Relaxed structures: Lu3Si5 on ZnS(001)

The contact is strained to fit the semiconductor's face, in one or more orientations, and the learned potential PET-MAD chose the terminations. DFT then relaxed each cell, with the semiconductor's middle held.

A periodic cell with two interfaces (Lu30S58Si40Zn48), relaxed in r2SCAN:
176
Lattice="0 7.6198 0 -11.4297 0 0 -1.9616 -1.9017 39.2384" pbc="T T T"
S -11.43 1.905 0.674
S -7.62 1.905 0.674
S -3.81 1.905 0.674
S -11.43 5.715 0.674
S -7.62 5.715 0.674
S -3.81 5.715 0.674
Zn -9.525 1.905 2.021
Zn -5.715 1.905 2.021
Zn -1.905 1.905 2.021
Zn -9.525 5.715 2.021
Zn -5.715 5.715 2.021
Zn -1.905 5.715 2.021
S -9.525 0 3.368
S -5.715 0 3.368
S -1.905 0 3.368
S -9.525 3.81 3.368
S -5.715 3.81 3.368
S -1.905 3.81 3.368
Zn -11.43 0 4.715
Zn -7.62 0 4.715
Zn -3.81 0 4.715
Zn -11.43 3.81 4.715
Zn -7.62 3.81 4.715
Zn -3.81 3.81 4.715
S -11.407 1.905 6.049
S -7.645 1.905 6.05
S -11.407 5.715 6.049
S -7.645 5.715 6.05
S -3.812 1.905 6.063
S -3.812 5.715 6.063
Zn -9.526 1.905 7.443
Zn -5.742 1.906 7.392
Zn -1.881 1.905 7.39
Zn -9.526 5.715 7.443
Zn -5.742 5.716 7.392
Zn -1.881 5.715 7.39
S -5.769 0.001 8.72
S -1.857 0 8.717
S -5.769 3.811 8.72
S -1.857 3.81 8.717
S -9.527 0 8.802
S -9.527 3.81 8.802
Zn -3.812 0 9.987
Zn -3.812 3.81 9.987
Zn -11.441 0 10.15
Zn -7.615 0 10.155
Zn -11.441 3.81 10.15
Zn -7.615 3.81 10.155
S -3.814 1.905 11.256
S -3.814 5.715 11.256
S -11.426 1.905 11.534
S -7.644 1.905 11.538
S -11.426 5.715 11.534
S -7.644 5.715 11.538
Lu -5.648 1.906 13.319
Lu -1.986 1.906 13.313
Lu -5.648 5.715 13.319
Lu -1.986 5.716 13.313
Lu -9.54 1.906 13.508
Lu -9.54 5.716 13.508
S -3.818 0.001 13.623
S -3.818 3.81 13.623
Si -11.528 0.001 14.582
Si -7.595 0.001 14.578
Si -11.528 3.811 14.582
Si -7.595 3.811 14.578
Si -5.54 0.001 15.755
Si -5.541 3.811 15.755
Si -9.551 0.002 15.859
Si -9.551 3.812 15.859
Si -2.053 0.002 15.96
Si -2.053 3.812 15.96
Lu -11.492 1.907 16.842
Lu -11.492 5.717 16.842
Lu -7.645 1.907 16.925
Lu -7.645 5.716 16.925
Lu -3.799 1.907 17.089
Lu -3.799 5.717 17.089
Si -5.792 0.002 18.062
Si -5.792 3.812 18.062
Si -9.954 0.002 18.265
Si -1.546 0.002 18.325
Si -9.955 3.811 18.266
Si -1.545 3.812 18.325
Si -7.777 0.002 19.217
Si -3.764 0.002 19.23
Si -7.777 3.812 19.217
Si -3.764 3.812 19.23
Lu -5.796 1.907 20.233
Lu -5.796 5.717 20.233
Lu -9.529 1.907 20.412
Lu -2.016 1.907 20.426
Lu -9.529 5.717 20.412
Lu -2.016 5.717 20.426
Si -11.484 0.002 21.215
Si -11.484 3.812 21.214
Si -7.473 0.002 21.57
Si -4.101 0.002 21.574
Si -7.473 3.812 21.57
Si -4.1 3.812 21.574
Si -9.582 0.002 22.615
Si -1.967 0.002 22.599
Si -9.583 3.812 22.615
Si -1.967 3.812 22.598
Lu -7.744 1.907 23.709
Lu -3.809 1.907 23.699
Lu -7.745 5.717 23.709
Lu -3.809 5.717 23.699
Lu -11.483 1.907 23.949
Lu -11.483 5.717 23.949
Si -5.776 0.002 24.431
Si -5.776 3.812 24.432
Si -9.621 0.002 24.941
Si -1.915 0.002 24.932
Si -9.621 3.812 24.941
Si -1.915 3.811 24.932
Si -7.542 0.003 25.986
Si -3.995 0.003 25.972
Si -7.543 3.813 25.986
Si -3.995 3.813 25.972
S -11.482 1.904 26.642
S -11.482 5.714 26.642
Lu -5.77 1.907 27.084
Lu -5.77 5.717 27.084
Lu -9.194 1.908 27.369
Lu -2.341 1.908 27.36
Lu -9.194 5.718 27.369
Lu -2.341 5.718 27.36
S -5.767 0.003 29.047
S -5.767 3.813 29.047
S -9.521 0.003 29.166
S -2.022 0.004 29.162
S -9.521 3.813 29.166
S -2.022 3.813 29.162
Zn -11.487 0.004 30.452
Zn -7.61 0.004 30.499
Zn -3.929 0.004 30.501
Zn -11.487 3.814 30.452
Zn -7.61 3.814 30.499
Zn -3.929 3.814 30.501
S -11.486 1.909 31.804
S -7.656 1.909 31.837
S -3.884 1.909 31.839
S -11.486 5.719 31.804
S -7.657 5.719 31.837
S -3.884 5.719 31.839
Zn -9.583 1.908 33.172
Zn -5.771 1.908 33.199
Zn -1.959 1.908 33.172
Zn -9.583 5.718 33.172
Zn -5.771 5.718 33.199
Zn -1.959 5.718 33.172
S -9.581 0.003 34.524
S -5.771 0.003 34.524
S -1.962 0.003 34.524
S -9.581 3.813 34.524
S -5.771 3.813 34.524
S -1.962 3.813 34.524
Zn -11.486 0.003 35.871
Zn -7.676 0.003 35.871
Zn -3.866 0.003 35.871
Zn -11.486 3.813 35.871
Zn -7.676 3.813 35.871
Zn -3.866 3.813 35.871
S -11.486 1.908 37.218
S -7.676 1.908 37.218
S -3.866 1.908 37.218
S -11.486 5.718 37.218
S -7.676 5.718 37.218
S -3.866 5.718 37.218
Zn -9.581 1.908 38.565
Zn -5.771 1.908 38.565
Zn -1.962 1.908 38.565
Zn -9.581 5.718 38.565
Zn -5.771 5.718 38.565
Zn -1.962 5.718 38.565

A periodic cell with two interfaces (Lu30S56Si40Zn48), relaxed in r2SCAN:
174
Lattice="7.6198 0 0 0 11.4297 0 1.8856 -5.6157 39.0097" pbc="T T T"
S 3.81 1.905 0.673
S 7.62 1.905 0.673
S 3.81 5.715 0.673
S 7.62 5.715 0.673
S 3.81 9.525 0.673
S 7.62 9.525 0.673
Zn 1.905 1.905 2.021
Zn 5.715 1.905 2.021
Zn 1.905 5.715 2.021
Zn 5.715 5.715 2.021
Zn 1.905 9.525 2.021
Zn 5.715 9.525 2.021
S 1.905 0 3.368
S 5.715 0 3.368
S 1.905 3.81 3.368
S 5.715 3.81 3.368
S 1.905 7.62 3.368
S 5.715 7.62 3.368
Zn 3.81 0 4.715
Zn 7.62 0 4.715
Zn 3.81 3.81 4.715
Zn 7.62 3.81 4.715
Zn 3.81 7.62 4.715
Zn 7.62 7.62 4.715
S 3.808 5.706 6.032
S 7.618 5.706 6.032
S 3.808 1.91 6.067
S 7.618 1.91 6.067
S 3.808 9.528 6.069
S 7.618 9.528 6.069
Zn 1.903 1.923 7.422
Zn 5.713 1.923 7.422
Zn 1.903 5.68 7.361
Zn 5.713 5.68 7.361
Zn 1.903 9.53 7.426
Zn 5.713 9.53 7.426
S 1.901 7.564 8.693
S 5.711 7.564 8.693
S 1.902 0.021 8.767
S 5.712 0.021 8.767
S 1.901 3.834 8.768
S 5.71 3.835 8.768
Zn 3.806 7.496 10.019
Zn 7.616 7.496 10.019
Zn 3.807 0.049 10.12
Zn 7.617 0.049 10.12
Zn 3.805 3.874 10.128
Zn 7.615 3.874 10.128
S 3.803 9.414 11.272
S 7.613 9.415 11.272
S 3.803 1.995 11.476
S 7.612 1.995 11.476
S 3.801 5.734 11.56
S 7.611 5.734 11.56
Lu 1.896 -1.892 13.16
Lu 5.706 -1.892 13.16
Lu 1.895 1.862 13.441
Lu 5.705 1.862 13.441
Lu 1.893 5.791 13.498
Lu 5.703 5.791 13.498
S 3.796 -0.096 13.679
S 7.606 -0.096 13.679
Si 3.801 7.786 14.517
Si 7.611 7.786 14.517
Si 3.798 3.848 14.583
Si 7.608 3.848 14.583
Si 3.798 -1.552 15.703
Si 7.608 -1.552 15.703
Si 3.793 5.862 15.837
Si 7.603 5.862 15.837
Si 3.794 1.928 15.962
Si 7.604 1.929 15.962
Lu 1.889 3.925 16.885
Lu 5.698 3.925 16.885
Lu 1.889 7.791 16.921
Lu 5.699 7.791 16.921
Lu 1.89 0.163 17.073
Lu 5.7 0.163 17.073
Si 3.792 -1.831 18.042
Si 7.602 -1.831 18.042
Si 3.792 2.396 18.32
Si 7.602 2.396 18.321
Si 3.793 5.488 18.271
Si 7.603 5.487 18.271
Si 3.792 0.177 19.225
Si 7.602 0.177 19.225
Si 3.79 7.65 19.262
Si 7.6 7.65 19.261
Lu 1.886 -1.825 20.274
Lu 5.696 -1.825 20.274
Lu 1.886 1.924 20.405
Lu 5.696 1.924 20.405
Lu 1.886 5.901 20.412
Lu 5.696 5.901 20.412
Si 3.791 3.915 21.158
Si 7.601 3.915 21.157
Si 3.791 -0.114 21.595
Si 7.601 -0.114 21.595
Si 3.791 7.925 21.62
Si 7.601 7.925 21.62
Si 3.79 2.035 22.592
Si 7.6 2.035 22.592
Si 3.789 5.782 22.612
Si 7.599 5.782 22.612
Lu 1.885 3.899 23.598
Lu 5.695 3.899 23.598
Lu 1.885 0.225 23.749
Lu 5.695 0.225 23.749
Lu 1.885 7.582 23.77
Lu 5.695 7.582 23.77
Si 3.79 -1.816 24.366
Si 7.6 -1.816 24.366
Si 3.79 2.198 24.999
Si 7.6 2.198 24.999
Si 3.79 5.613 25.014
Si 7.6 5.613 25.014
Si 3.79 -3.617 25.942
Si 7.6 -3.617 25.942
Si 3.79 0.004 25.93
Si 7.6 0.004 25.931
Lu 1.885 -1.808 26.959
Lu 5.695 -1.808 26.959
Lu 1.885 1.791 27.099
Lu 5.695 1.791 27.099
Lu 1.885 6.023 27.111
Lu 5.695 6.023 27.111
S 1.886 3.906 28.737
S 5.695 3.906 28.737
S 1.885 -3.624 28.987
S 5.695 -3.624 28.987
S 1.885 0.011 28.981
S 5.695 0.011 28.981
Zn 3.79 3.908 30.175
Zn 7.6 3.908 30.175
Zn 3.79 -3.686 30.301
Zn 7.6 -3.686 30.301
Zn 3.79 0.074 30.296
Zn 7.6 0.074 30.296
S 3.79 2.033 31.57
S 7.6 2.033 31.57
S 3.79 5.782 31.571
S 7.6 5.782 31.571
S 3.791 -1.805 31.661
S 7.601 -1.805 31.661
Zn 1.885 2.011 32.938
Zn 5.695 2.011 32.938
Zn 1.886 5.806 32.939
Zn 5.695 5.806 32.939
Zn 1.886 -1.806 32.975
Zn 5.696 -1.806 32.975
S 1.886 -3.711 34.295
S 5.696 -3.711 34.295
S 1.886 0.099 34.295
S 5.696 0.099 34.295
S 1.886 3.909 34.295
S 5.696 3.909 34.295
Zn 3.791 -3.711 35.642
Zn 7.6 -3.711 35.642
Zn 3.791 0.099 35.642
Zn 7.6 0.099 35.642
Zn 3.791 3.909 35.642
Zn 7.6 3.909 35.642
S 3.791 -1.806 36.989
S 7.6 -1.806 36.989
S 3.791 2.004 36.989
S 7.6 2.004 36.989
S 3.791 5.814 36.989
S 7.6 5.814 36.989
Zn 1.886 -1.806 38.336
Zn 5.696 -1.806 38.336
Zn 1.886 2.004 38.336
Zn 5.696 2.004 38.336
Zn 1.886 5.814 38.336
Zn 5.696 5.814 38.336
